Relaxed structures from a DFT study of Si at the Σ17 (410)[001] symmetric tilt grain boundary in fcc Cu

They can include metastable forms and reference structures, such as a clean host or a free molecule. Learned potentials proposed many of the starting structures, and made any amorphous part.

A periodic cell (Cu161Si), relaxed in r2SCAN with the first 27 atoms held:
162
Lattice="5.3635 -7.3714 0 5.3635 7.3714 0 0 0 23.923" pbc="T T T"
Cu 3.576 -4.219 0
Cu 7.151 -4.219 0
Cu 1.788 -2.368 0
Cu 5.363 -2.368 0
Cu 8.939 -2.368 0
Cu 3.576 -0.563 0
Cu 7.151 -0.563 0
Cu 5.363 3.152 0
Cu 5.363 6.808 0
Cu 5.363 -5.794 1.153
Cu 3.576 1.577 1.153
Cu 7.151 1.577 1.153
Cu 1.788 -0.205 1.53
Cu 5.363 -0.205 1.53
Cu 8.939 -0.205 1.53
Cu 3.576 -2.046 1.851
Cu 7.151 -2.046 1.851
Cu 5.363 5.325 1.851
Cu 3.576 -2.046 22.072
Cu 7.151 -2.046 22.072
Cu 5.363 5.325 22.072
Cu 1.788 -0.205 22.393
Cu 5.363 -0.205 22.393
Cu 8.939 -0.205 22.393
Cu 5.363 -5.794 22.77
Cu 3.576 1.577 22.77
Cu 7.151 1.577 22.77
Cu 5.363 -3.662 2.195
Cu 3.577 3.709 2.192
Cu 7.151 3.709 2.193
Cu 1.788 2.005 2.733
Cu 5.364 2.005 2.735
Cu 8.94 2.005 2.734
Cu 5.365 -7.18 3.205
Cu 3.577 0.192 3.203
Cu 7.152 0.192 3.204
Cu 1.791 -1.552 3.612
Cu 5.365 -1.552 3.612
Cu 8.941 -1.551 3.612
Cu 3.576 -3.253 4.023
Cu 7.154 -3.253 4.022
Cu 5.366 4.12 4.022
Cu 5.368 -4.969 4.434
Cu 3.578 2.403 4.434
Cu 7.154 2.403 4.435
Cu 5.366 0.65 4.894
Cu 1.792 0.65 4.891
Cu 8.941 0.65 4.892
Cu 3.584 -1.1 5.351
Cu 7.153 -1.099 5.35
Cu 5.369 6.272 5.352
Cu 5.37 -2.829 5.773
Cu 3.581 4.545 5.773
Cu 7.157 4.545 5.774
Cu 3.582 -4.55 6.181
Cu 7.159 -4.55 6.181
Cu 5.369 2.823 6.179
Cu 5.37 -6.274 6.604
Cu 3.584 1.096 6.606
Cu 7.155 1.096 6.607
Cu 1.8 -0.654 7.059
Cu 5.372 -0.652 7.072
Cu 8.943 -0.653 7.06
Cu 3.588 -2.408 7.516
Cu 7.158 -2.408 7.517
Cu 5.372 4.962 7.519
Cu 5.371 -4.129 7.937
Cu 3.586 3.249 7.932
Cu 7.16 3.25 7.93
Cu 1.8 1.545 8.347
Cu 8.942 1.544 8.347
Cu 5.373 1.554 8.346
Cu 5.373 7.166 8.732
Cu 3.576 -0.194 8.758
Cu 7.172 -0.197 8.759
Cu 1.802 -2.009 9.216
Cu 5.374 -2.014 9.22
Cu 8.949 -2.01 9.219
Cu 3.588 -3.716 9.759
Cu 7.16 -3.715 9.758
Cu 5.375 3.672 9.77
Cu 5.374 -5.349 10.106
Cu 3.588 2.047 10.107
Cu 7.16 2.045 10.107
Cu 5.376 0.197 10.408
Cu 1.793 0.2 10.457
Cu 8.959 0.2 10.456
Cu 3.588 -1.583 10.806
Cu 7.164 -1.583 10.806
Cu 5.377 5.816 10.81
Si 5.376 -6.784 11.956
Cu 5.376 -3.115 11.974
Cu 3.617 0.559 11.958
Cu 7.134 0.561 11.957
Cu 1.782 2.363 11.959
Cu 5.372 2.374 11.959
Cu 8.966 2.361 11.958
Cu 3.575 4.198 11.96
Cu 7.173 4.195 11.962
Cu 3.58 -1.582 13.114
Cu 7.169 -1.583 13.114
Cu 5.375 5.813 13.108
Cu 1.788 0.203 13.462
Cu 5.374 0.198 13.508
Cu 8.96 0.202 13.462
Cu 5.372 -5.35 13.809
Cu 3.586 2.045 13.81
Cu 7.159 2.044 13.81
Cu 3.585 -3.716 14.16
Cu 7.157 -3.717 14.162
Cu 5.372 3.67 14.15
Cu 1.798 -2.009 14.705
Cu 5.372 -2.013 14.697
Cu 8.949 -2.01 14.704
Cu 3.573 -0.194 15.159
Cu 7.171 -0.196 15.16
Cu 5.373 7.168 15.188
Cu 1.799 1.545 15.574
Cu 8.943 1.544 15.574
Cu 5.372 1.553 15.573
Cu 5.37 -4.13 15.98
Cu 3.585 3.247 15.988
Cu 7.158 3.247 15.988
Cu 3.586 -2.408 16.402
Cu 7.156 -2.408 16.402
Cu 5.372 4.962 16.403
Cu 5.369 -0.65 16.848
Cu 1.799 -0.652 16.862
Cu 8.942 -0.652 16.863
Cu 5.369 -6.273 17.317
Cu 3.584 1.094 17.312
Cu 7.154 1.094 17.313
Cu 3.58 -4.55 17.74
Cu 7.158 -4.549 17.74
Cu 5.37 2.823 17.742
Cu 5.368 -2.828 18.145
Cu 3.58 4.546 18.147
Cu 7.157 4.545 18.146
Cu 3.583 -1.098 18.569
Cu 7.152 -1.098 18.57
Cu 5.368 6.274 18.57
Cu 1.793 0.65 19.028
Cu 5.367 0.649 19.027
Cu 8.941 0.65 19.029
Cu 5.365 -4.968 19.487
Cu 3.579 2.402 19.485
Cu 7.154 2.402 19.486
Cu 3.577 -3.251 19.899
Cu 7.154 -3.251 19.899
Cu 5.366 4.121 19.9
Cu 1.79 -1.55 20.309
Cu 5.365 -1.551 20.308
Cu 8.939 -1.551 20.309
Cu 5.364 -7.18 20.718
Cu 3.578 0.192 20.718
Cu 7.152 0.192 20.719
Cu 1.788 2.005 21.187
Cu 5.364 2.006 21.187
Cu 8.94 2.006 21.189
Cu 5.365 -3.661 21.725
Cu 3.576 3.71 21.728
Cu 7.151 3.71 21.729

A periodic cell (Cu161Si), relaxed in r2SCAN with the first 27 atoms held:
162
Lattice="5.3635 -7.3714 0 5.3635 7.3714 0 0 0 23.923" pbc="T T T"
Cu 3.576 -4.219 0
Cu 7.151 -4.219 0
Cu 1.788 -2.368 0
Cu 5.363 -2.368 0
Cu 8.939 -2.368 0
Cu 3.576 -0.563 0
Cu 7.151 -0.563 0
Cu 5.363 3.152 0
Cu 5.363 6.808 0
Cu 5.363 -5.794 1.153
Cu 3.576 1.577 1.153
Cu 7.151 1.577 1.153
Cu 1.788 -0.205 1.53
Cu 5.363 -0.205 1.53
Cu 8.939 -0.205 1.53
Cu 3.576 -2.046 1.851
Cu 7.151 -2.046 1.851
Cu 5.363 5.325 1.851
Cu 3.576 -2.046 22.072
Cu 7.151 -2.046 22.072
Cu 5.363 5.325 22.072
Cu 1.788 -0.205 22.393
Cu 5.363 -0.205 22.393
Cu 8.939 -0.205 22.393
Cu 5.363 -5.794 22.77
Cu 3.576 1.577 22.77
Cu 7.151 1.577 22.77
Cu 5.364 -3.661 2.195
Cu 3.576 3.71 2.194
Cu 7.15 3.71 2.196
Cu 1.789 2.007 2.733
Cu 5.364 2.006 2.734
Cu 8.939 2.007 2.733
Cu 5.363 -7.178 3.203
Cu 3.577 0.193 3.204
Cu 7.154 0.192 3.205
Cu 1.79 -1.55 3.614
Cu 5.366 -1.551 3.613
Cu 8.942 -1.551 3.612
Cu 3.577 -3.25 4.024
Cu 7.154 -3.251 4.024
Cu 5.366 4.12 4.025
Cu 5.365 -4.966 4.434
Cu 3.579 2.404 4.435
Cu 7.154 2.402 4.438
Cu 5.368 0.65 4.893
Cu 1.79 0.653 4.889
Cu 8.943 0.651 4.893
Cu 3.582 -1.096 5.351
Cu 7.157 -1.099 5.354
Cu 5.367 6.276 5.351
Cu 5.368 -2.826 5.775
Cu 3.583 4.545 5.775
Cu 7.157 4.547 5.779
Cu 3.58 -4.549 6.182
Cu 7.158 -4.548 6.179
Cu 5.37 2.821 6.181
Cu 5.369 -6.272 6.605
Cu 3.583 1.1 6.604
Cu 7.157 1.091 6.612
Cu 5.371 -0.655 7.07
Cu 8.947 -0.655 7.07
Cu 1.796 -0.644 7.057
Cu 3.594 -2.406 7.522
Cu 7.16 -2.414 7.514
Cu 5.362 4.967 7.52
Cu 5.37 -4.121 7.936
Cu 7.158 3.244 7.931
Cu 3.586 3.251 7.934
Cu 5.371 1.547 8.347
Cu 8.946 1.546 8.347
Cu 1.796 1.563 8.345
Cu 3.583 -0.195 8.749
Cu 5.375 7.178 8.749
Cu 7.161 -0.196 8.764
Cu 1.798 -2.006 9.185
Cu 5.374 -2.015 9.262
Cu 8.949 -2.014 9.263
Cu 3.582 -3.713 9.761
Cu 7.161 -3.695 9.801
Cu 5.376 3.66 9.762
Cu 5.371 -5.329 10.108
Cu 3.587 2.041 10.106
Cu 7.161 2.055 10.115
Cu 1.799 0.221 10.416
Cu 5.359 0.193 10.433
Cu 8.965 0.194 10.435
Cu 3.525 -1.579 10.809
Si 7.16 -1.551 10.78
Cu 5.439 5.793 10.811
Cu 5.371 -3.148 11.895
Cu 7.161 0.547 11.949
Cu 3.591 4.229 11.883
Cu 5.383 -6.81 11.965
Cu 3.579 0.561 11.964
Cu 1.798 2.351 11.982
Cu 5.364 2.366 11.961
Cu 8.958 2.365 11.96
Cu 7.162 4.201 12.03
Cu 3.599 -1.581 13.117
Cu 7.164 -1.604 13.053
Cu 5.359 5.791 13.118
Cu 1.798 0.193 13.5
Cu 5.37 0.211 13.496
Cu 8.951 0.211 13.495
Cu 5.377 -5.325 13.815
Cu 3.581 2.045 13.815
Cu 7.159 2.038 13.803
Cu 3.589 -3.714 14.155
Cu 7.161 -3.712 14.18
Cu 5.364 3.659 14.153
Cu 1.796 -2.013 14.693
Cu 5.385 -2.008 14.695
Cu 8.936 -2.006 14.697
Cu 7.159 -0.207 15.148
Cu 3.587 -0.198 15.168
Cu 5.369 7.176 15.167
Cu 1.797 1.545 15.58
Cu 5.372 1.548 15.576
Cu 8.944 1.549 15.575
Cu 5.369 -4.124 15.992
Cu 3.585 3.247 15.991
Cu 7.157 3.247 15.978
Cu 3.584 -2.406 16.396
Cu 7.159 -2.405 16.407
Cu 5.369 4.965 16.396
Cu 1.793 -0.655 16.855
Cu 5.372 -0.653 16.856
Cu 8.943 -0.652 16.856
Cu 5.368 -6.277 17.315
Cu 3.582 1.093 17.315
Cu 7.156 1.092 17.308
Cu 3.578 -4.548 17.738
Cu 7.157 -4.549 17.741
Cu 5.371 2.823 17.739
Cu 5.367 -2.826 18.147
Cu 3.581 4.545 18.147
Cu 7.155 4.543 18.143
Cu 3.58 -1.1 18.569
Cu 7.155 -1.098 18.573
Cu 5.367 6.272 18.569
Cu 1.791 0.649 19.026
Cu 5.367 0.649 19.027
Cu 8.942 0.649 19.027
Cu 5.364 -4.97 19.485
Cu 3.579 2.402 19.486
Cu 7.153 2.401 19.485
Cu 3.577 -3.252 19.899
Cu 7.152 -3.252 19.9
Cu 5.365 4.12 19.899
Cu 1.79 -1.551 20.307
Cu 5.364 -1.552 20.31
Cu 8.941 -1.552 20.31
Cu 5.365 -7.18 20.718
Cu 3.576 0.191 20.719
Cu 7.152 0.192 20.718
Cu 1.788 2.005 21.187
Cu 5.365 2.006 21.188
Cu 8.939 2.006 21.188
Cu 5.364 -3.661 21.728
Cu 3.576 3.71 21.727
Cu 7.152 3.71 21.724

A periodic cell (Cu162Si), relaxed in r2SCAN with the first 27 atoms held:
163
Lattice="5.3635 -7.3714 0 5.3635 7.3714 0 0 0 23.923" pbc="T T T"
Cu 3.576 -4.219 0
Cu 7.151 -4.219 0
Cu 1.788 -2.368 0
Cu 5.363 -2.368 0
Cu 8.939 -2.368 0
Cu 3.576 -0.563 0
Cu 7.151 -0.563 0
Cu 5.363 3.152 0
Cu 5.363 6.808 0
Cu 5.363 -5.794 1.153
Cu 3.576 1.577 1.153
Cu 7.151 1.577 1.153
Cu 1.788 -0.205 1.53
Cu 5.363 -0.205 1.53
Cu 8.939 -0.205 1.53
Cu 3.576 -2.046 1.851
Cu 7.151 -2.046 1.851
Cu 5.363 5.325 1.851
Cu 3.576 -2.046 22.072
Cu 7.151 -2.046 22.072
Cu 5.363 5.325 22.072
Cu 1.788 -0.205 22.393
Cu 5.363 -0.205 22.393
Cu 8.939 -0.205 22.393
Cu 5.363 -5.794 22.77
Cu 3.576 1.577 22.77
Cu 7.151 1.577 22.77
Cu 5.364 -3.659 2.18
Cu 3.576 3.711 2.187
Cu 7.151 3.711 2.186
Cu 1.788 2.01 2.721
Cu 5.363 2.005 2.729
Cu 8.94 2.01 2.719
Cu 5.364 -7.18 3.192
Cu 3.579 0.191 3.199
Cu 7.15 0.19 3.198
Cu 1.796 -1.551 3.603
Cu 5.365 -1.551 3.606
Cu 8.935 -1.551 3.603
Cu 3.586 -3.251 4.011
Cu 7.145 -3.251 4.011
Cu 5.365 4.126 4.007
Cu 5.365 -4.964 4.416
Cu 3.571 2.404 4.415
Cu 7.159 2.404 4.414
Cu 5.367 0.646 4.888
Cu 1.788 0.654 4.869
Cu 8.943 0.655 4.868
Cu 3.586 -1.101 5.347
Cu 7.148 -1.099 5.345
Cu 5.368 6.273 5.323
Cu 5.367 -2.821 5.771
Cu 3.563 4.544 5.753
Cu 7.174 4.544 5.752
Cu 5.369 2.829 6.127
Cu 3.59 -4.543 6.164
Cu 7.145 -4.545 6.164
Cu 5.368 -6.267 6.579
Cu 3.569 1.094 6.575
Cu 7.168 1.097 6.577
Cu 1.783 -0.654 7.025
Cu 8.956 -0.649 7.019
Cu 5.37 -0.655 7.082
Cu 3.594 -2.402 7.533
Cu 7.148 -2.402 7.524
Cu 5.373 4.943 7.452
Cu 5.371 -4.104 7.936
Cu 3.573 3.241 7.894
Cu 7.166 3.243 7.898
Cu 5.368 1.589 8.245
Cu 1.781 1.545 8.317
Cu 8.96 1.548 8.316
Cu 3.542 -0.199 8.72
Cu 7.201 -0.198 8.722
Cu 5.372 7.179 8.722
Cu 9.01 -2.009 9.128
Cu 1.728 -2.018 9.152
Cu 5.382 -1.996 9.308
Cu 3.571 -3.738 9.729
Cu 7.178 -3.736 9.722
Cu 5.364 3.639 9.755
Cu 5.376 -5.324 10.107
Cu 3.569 2.034 10.078
Cu 7.169 2.042 10.079
Cu 5.372 0.343 10.243
Cu 1.776 0.213 10.415
Cu 8.97 0.227 10.409
Cu 3.389 -1.632 10.772
Cu 7.388 -1.642 10.787
Cu 5.354 5.793 10.806
Si 5.381 -1.241 11.89
Cu 3.642 0.51 11.949
Cu 7.108 0.511 11.947
Cu 5.372 -6.794 11.967
Cu 1.888 2.291 11.965
Cu 5.375 2.338 11.96
Cu 8.857 2.296 11.967
Cu 7.075 4.163 11.988
Cu 5.376 -3.511 12.077
Cu 3.67 4.157 12.067
Cu 3.459 -1.649 13.146
Cu 5.382 5.793 13.126
Cu 7.286 -1.642 13.158
Cu 1.801 0.189 13.501
Cu 8.948 0.19 13.504
Cu 5.372 0.274 13.645
Cu 3.587 2.007 13.843
Cu 7.158 2.004 13.845
Cu 5.373 -5.375 13.854
Cu 3.568 -3.767 14.201
Cu 7.177 -3.766 14.199
Cu 5.374 3.628 14.17
Cu 5.371 -2.032 14.672
Cu 1.759 -2.035 14.758
Cu 8.992 -2.035 14.754
Cu 3.555 -0.221 15.207
Cu 7.188 -0.219 15.21
Cu 5.374 7.157 15.196
Cu 1.792 1.519 15.61
Cu 8.953 1.519 15.612
Cu 5.37 1.555 15.656
Cu 5.373 -4.136 16.003
Cu 3.579 3.224 16.021
Cu 7.162 3.223 16.022
Cu 3.587 -2.424 16.407
Cu 7.157 -2.423 16.404
Cu 5.371 4.934 16.45
Cu 1.785 -0.672 16.895
Cu 5.37 -0.672 16.858
Cu 8.955 -0.672 16.893
Cu 5.37 -6.287 17.341
Cu 3.573 1.078 17.347
Cu 7.164 1.08 17.348
Cu 3.589 -4.559 17.762
Cu 7.152 -4.56 17.76
Cu 5.368 2.815 17.784
Cu 5.369 -2.835 18.157
Cu 3.57 4.53 18.167
Cu 7.167 4.53 18.169
Cu 3.584 -1.112 18.582
Cu 7.152 -1.111 18.581
Cu 5.368 6.26 18.594
Cu 5.366 0.637 19.038
Cu 8.945 0.64 19.049
Cu 1.79 0.641 19.051
Cu 5.366 -4.975 19.505
Cu 3.574 2.396 19.507
Cu 7.157 2.396 19.506
Cu 3.582 -3.258 19.913
Cu 7.148 -3.257 19.912
Cu 5.365 4.118 19.915
Cu 1.793 -1.558 20.319
Cu 5.364 -1.557 20.318
Cu 8.937 -1.558 20.318
Cu 5.365 -7.187 20.73
Cu 3.578 0.185 20.726
Cu 7.151 0.185 20.725
Cu 1.788 2.006 21.201
Cu 5.365 2.003 21.194
Cu 8.94 2.005 21.2
Cu 5.363 -3.661 21.74
Cu 3.577 3.709 21.735
Cu 7.151 3.71 21.736

A periodic cell (Cu161Si), relaxed in r2SCAN with the first 27 atoms held:
162
Lattice="5.3635 -7.3714 0 5.3635 7.3714 0 0 0 23.923" pbc="T T T"
Cu 3.576 -4.219 0
Cu 7.151 -4.219 0
Cu 1.788 -2.368 0
Cu 5.363 -2.368 0
Cu 8.939 -2.368 0
Cu 3.576 -0.563 0
Cu 7.151 -0.563 0
Cu 5.363 3.152 0
Cu 5.363 6.808 0
Cu 5.363 -5.794 1.153
Cu 3.576 1.577 1.153
Cu 7.151 1.577 1.153
Cu 1.788 -0.205 1.53
Cu 5.363 -0.205 1.53
Cu 8.939 -0.205 1.53
Cu 3.576 -2.046 1.851
Cu 7.151 -2.046 1.851
Cu 5.363 5.325 1.851
Cu 3.576 -2.046 22.072
Cu 7.151 -2.046 22.072
Cu 5.363 5.325 22.072
Cu 1.788 -0.205 22.393
Cu 5.363 -0.205 22.393
Cu 8.939 -0.205 22.393
Cu 5.363 -5.794 22.77
Cu 3.576 1.577 22.77
Cu 7.151 1.577 22.77
Cu 5.364 -3.663 2.195
Cu 3.576 3.709 2.194
Cu 7.15 3.707 2.194
Cu 1.789 2.003 2.737
Cu 5.365 2.002 2.733
Cu 8.938 2.003 2.733
Cu 5.364 -7.181 3.203
Cu 3.578 0.189 3.203
Cu 7.154 0.187 3.203
Cu 1.79 -1.555 3.608
Cu 5.366 -1.556 3.608
Cu 8.944 -1.555 3.609
Cu 3.575 -3.256 4.021
Cu 7.154 -3.255 4.021
Cu 5.369 4.115 4.021
Cu 5.362 -4.975 4.433
Cu 3.583 2.396 4.433
Cu 7.154 2.393 4.436
Cu 1.792 0.642 4.89
Cu 5.369 0.641 4.892
Cu 8.941 0.642 4.894
Cu 3.58 -1.104 5.346
Cu 7.156 -1.106 5.347
Cu 5.37 6.267 5.347
Cu 5.362 -2.834 5.769
Cu 3.588 4.538 5.768
Cu 7.157 4.54 5.773
Cu 3.577 -4.561 6.181
Cu 7.157 -4.565 6.161
Cu 5.373 2.811 6.18
Cu 5.367 -6.289 6.606
Cu 3.587 1.083 6.605
Cu 7.156 1.079 6.616
Cu 1.797 -0.658 7.065
Cu 5.372 -0.664 7.064
Cu 8.945 -0.665 7.064
Cu 3.58 -2.414 7.517
Cu 7.16 -2.412 7.5
Cu 5.375 4.958 7.517
Cu 5.365 -4.138 7.919
Cu 3.59 3.236 7.919
Cu 7.158 3.238 7.93
Cu 1.796 1.525 8.344
Cu 5.371 1.534 8.353
Cu 8.947 1.531 8.352
Cu 3.591 -0.21 8.759
Cu 7.16 -0.214 8.776
Cu 5.367 7.161 8.76
Cu 1.798 -2.004 9.224
Cu 5.372 -2.039 9.217
Cu 8.948 -2.039 9.221
Si 7.16 -3.735 9.663
Cu 3.543 -3.72 9.76
Cu 5.415 3.653 9.764
Cu 5.385 -5.297 10.104
Cu 7.162 2.005 10.106
Cu 3.574 2.079 10.104
Cu 1.799 0.178 10.439
Cu 5.366 0.178 10.432
Cu 8.958 0.175 10.434
Cu 7.157 -1.703 10.826
Cu 3.599 -1.591 10.82
Cu 5.365 5.783 10.82
Cu 7.161 0.505 11.943
Cu 3.579 0.582 11.95
Cu 1.797 2.462 11.913
Cu 7.162 4.209 11.944
Cu 5.381 -6.789 11.951
Cu 5.387 2.349 11.951
Cu 8.934 2.348 11.952
Cu 5.301 -3.137 12.166
Cu 3.656 4.237 12.152
Cu 7.162 -1.573 13.141
Cu 3.533 -1.546 13.126
Cu 5.424 5.824 13.126
Cu 5.364 0.2 13.487
Cu 8.956 0.199 13.487
Cu 1.798 0.258 13.493
Cu 5.365 -5.308 13.803
Cu 7.159 2.016 13.797
Cu 3.592 2.064 13.802
Cu 3.554 -3.703 14.149
Cu 5.4 3.668 14.147
Cu 7.16 -3.708 14.174
Cu 1.796 -1.976 14.734
Cu 5.35 -2.004 14.692
Cu 8.97 -2.005 14.692
Cu 3.579 -0.172 15.176
Cu 7.159 -0.19 15.173
Cu 5.376 7.199 15.175
Cu 1.796 1.565 15.585
Cu 5.373 1.554 15.569
Cu 8.944 1.555 15.57
Cu 5.361 -4.116 15.987
Cu 3.592 3.255 15.986
Cu 7.158 3.251 15.977
Cu 3.581 -2.397 16.407
Cu 7.158 -2.399 16.392
Cu 5.372 4.974 16.407
Cu 1.793 -0.636 16.873
Cu 5.368 -0.647 16.857
Cu 8.946 -0.647 16.856
Cu 5.364 -6.265 17.319
Cu 3.585 1.107 17.32
Cu 7.156 1.102 17.313
Cu 3.577 -4.543 17.739
Cu 7.156 -4.539 17.74
Cu 5.372 2.828 17.739
Cu 5.367 -2.822 18.146
Cu 3.579 4.549 18.146
Cu 7.156 4.55 18.146
Cu 3.581 -1.09 18.575
Cu 7.155 -1.094 18.569
Cu 5.366 6.28 18.574
Cu 1.79 0.659 19.033
Cu 5.37 0.654 19.029
Cu 8.94 0.654 19.028
Cu 5.364 -4.963 19.489
Cu 3.579 2.408 19.489
Cu 7.154 2.406 19.488
Cu 3.577 -3.247 19.899
Cu 7.153 -3.248 19.9
Cu 5.366 4.124 19.899
Cu 1.789 -1.548 20.31
Cu 5.366 -1.548 20.31
Cu 8.94 -1.548 20.309
Cu 5.363 -7.176 20.72
Cu 3.578 0.196 20.72
Cu 7.154 0.193 20.719
Cu 1.789 2.009 21.192
Cu 5.365 2.007 21.188
Cu 8.94 2.008 21.188
Cu 5.364 -3.659 21.729
Cu 3.577 3.712 21.728
Cu 7.151 3.712 21.727

A periodic cell (Cu162Si), relaxed in r2SCAN with the first 27 atoms held:
163
Lattice="5.3635 -7.3714 0 5.3635 7.3714 0 0 0 23.923" pbc="T T T"
Cu 3.576 -4.219 0
Cu 7.151 -4.219 0
Cu 1.788 -2.368 0
Cu 5.363 -2.368 0
Cu 8.939 -2.368 0
Cu 3.576 -0.563 0
Cu 7.151 -0.563 0
Cu 5.363 3.152 0
Cu 5.363 6.808 0
Cu 5.363 -5.794 1.153
Cu 3.576 1.577 1.153
Cu 7.151 1.577 1.153
Cu 1.788 -0.205 1.53
Cu 5.363 -0.205 1.53
Cu 8.939 -0.205 1.53
Cu 3.576 -2.046 1.851
Cu 7.151 -2.046 1.851
Cu 5.363 5.325 1.851
Cu 3.576 -2.046 22.072
Cu 7.151 -2.046 22.072
Cu 5.363 5.325 22.072
Cu 1.788 -0.205 22.393
Cu 5.363 -0.205 22.393
Cu 8.939 -0.205 22.393
Cu 5.363 -5.794 22.77
Cu 3.576 1.577 22.77
Cu 7.151 1.577 22.77
Cu 5.366 -3.658 2.184
Cu 3.575 3.714 2.189
Cu 7.151 3.715 2.181
Cu 1.79 2.012 2.728
Cu 5.365 2.016 2.72
Cu 8.941 2.018 2.716
Cu 5.369 -7.172 3.197
Cu 3.578 0.197 3.201
Cu 7.152 0.198 3.191
Cu 1.794 -1.544 3.606
Cu 5.362 -1.545 3.603
Cu 8.949 -1.544 3.605
Cu 3.575 -3.243 4.011
Cu 7.157 -3.237 4.01
Cu 5.374 4.13 4.014
Cu 5.364 -4.956 4.416
Cu 3.589 2.414 4.42
Cu 7.157 2.418 4.414
Cu 1.797 0.659 4.886
Cu 5.374 0.663 4.872
Cu 8.942 0.671 4.861
Cu 7.158 -1.084 5.322
Cu 5.382 6.288 5.34
Cu 3.579 -1.089 5.35
Cu 5.355 -2.815 5.754
Cu 3.601 4.56 5.761
Cu 7.165 4.561 5.769
Cu 7.164 -4.532 6.127
Cu 3.575 -4.527 6.165
Cu 5.387 2.839 6.165
Cu 5.362 -6.256 6.579
Cu 3.602 1.104 6.582
Cu 7.162 1.125 6.581
Cu 5.387 -0.64 7.038
Cu 8.946 -0.613 7.005
Cu 1.8 -0.637 7.081
Cu 7.147 -2.413 7.446
Cu 3.582 -2.389 7.531
Cu 5.405 4.988 7.511
Cu 5.371 -4.107 7.902
Cu 3.605 3.246 7.895
Cu 7.165 3.293 7.95
Cu 1.8 1.603 8.243
Cu 5.4 1.566 8.33
Cu 8.937 1.596 8.322
Cu 3.625 -0.174 8.735
Cu 7.174 -0.172 8.718
Cu 5.339 7.189 8.739
Cu 8.9 -1.986 9.049
Cu 5.473 -2.009 9.208
Cu 1.784 -1.949 9.331
Cu 5.365 3.678 9.733
Cu 3.587 -3.675 9.79
Cu 7.201 -3.723 9.754
Cu 5.362 -5.297 10.089
Cu 3.622 2.059 10.097
Cu 7.15 2.083 10.134
Cu 1.788 0.405 10.258
Cu 5.423 0.21 10.426
Cu 8.927 0.3 10.39
Si 3.801 -1.553 10.728
Cu 7.34 -1.565 10.814
Cu 5 5.739 10.823
Cu 5.47 -3.164 11.768
Cu 1.776 -1.343 11.806
Cu 5.409 -6.879 11.942
Cu 3.537 0.492 11.946
Cu 7.174 0.587 11.984
Cu 1.776 2.326 11.976
Cu 5.273 2.283 11.974
Cu 9.054 2.296 12
Cu 3.49 4.129 12.167
Cu 7.139 3.77 12.313
Cu 3.783 -1.7 13.065
Cu 7.099 -1.593 13.125
Cu 5.246 5.716 13.177
Cu 5.368 0.191 13.518
Cu 8.947 0.153 13.514
Cu 1.782 0.23 13.612
Cu 3.554 1.982 13.844
Cu 5.37 -5.401 13.853
Cu 7.166 1.93 13.926
Cu 3.605 -3.785 14.229
Cu 7.124 -3.752 14.176
Cu 5.347 3.58 14.208
Cu 1.826 -2.062 14.618
Cu 8.881 -2.06 14.751
Cu 5.39 -2.042 14.786
Cu 3.594 -0.259 15.176
Cu 7.15 -0.249 15.212
Cu 5.351 7.122 15.209
Cu 1.788 1.523 15.642
Cu 5.353 1.499 15.624
Cu 8.953 1.49 15.626
Cu 5.366 -4.169 16.03
Cu 3.571 3.206 16.019
Cu 7.152 3.22 16.021
Cu 3.567 -2.441 16.424
Cu 5.374 4.93 16.395
Cu 7.148 -2.456 16.462
Cu 1.794 -0.7 16.851
Cu 5.36 -0.684 16.904
Cu 8.937 -0.696 16.893
Cu 3.573 1.057 17.34
Cu 7.152 1.067 17.342
Cu 5.365 -6.316 17.351
Cu 3.574 -4.577 17.766
Cu 7.153 -4.578 17.783
Cu 5.363 2.798 17.762
Cu 5.353 -2.854 18.175
Cu 3.586 4.516 18.169
Cu 7.148 4.519 18.165
Cu 3.568 -1.125 18.59
Cu 7.151 -1.122 18.596
Cu 5.37 6.243 18.582
Cu 1.788 0.621 19.041
Cu 5.362 0.631 19.05
Cu 8.939 0.628 19.047
Cu 5.362 -4.987 19.508
Cu 3.577 2.383 19.506
Cu 7.148 2.385 19.504
Cu 3.569 -3.268 19.916
Cu 7.15 -3.263 19.915
Cu 5.365 4.103 19.916
Cu 1.785 -1.566 20.321
Cu 5.36 -1.565 20.322
Cu 8.942 -1.564 20.318
Cu 5.364 -7.192 20.727
Cu 3.573 0.179 20.728
Cu 7.151 0.18 20.729
Cu 1.788 1.998 21.195
Cu 5.363 1.999 21.2
Cu 8.938 1.999 21.198
Cu 5.363 -3.664 21.738
Cu 3.575 3.707 21.734
Cu 7.15 3.707 21.74
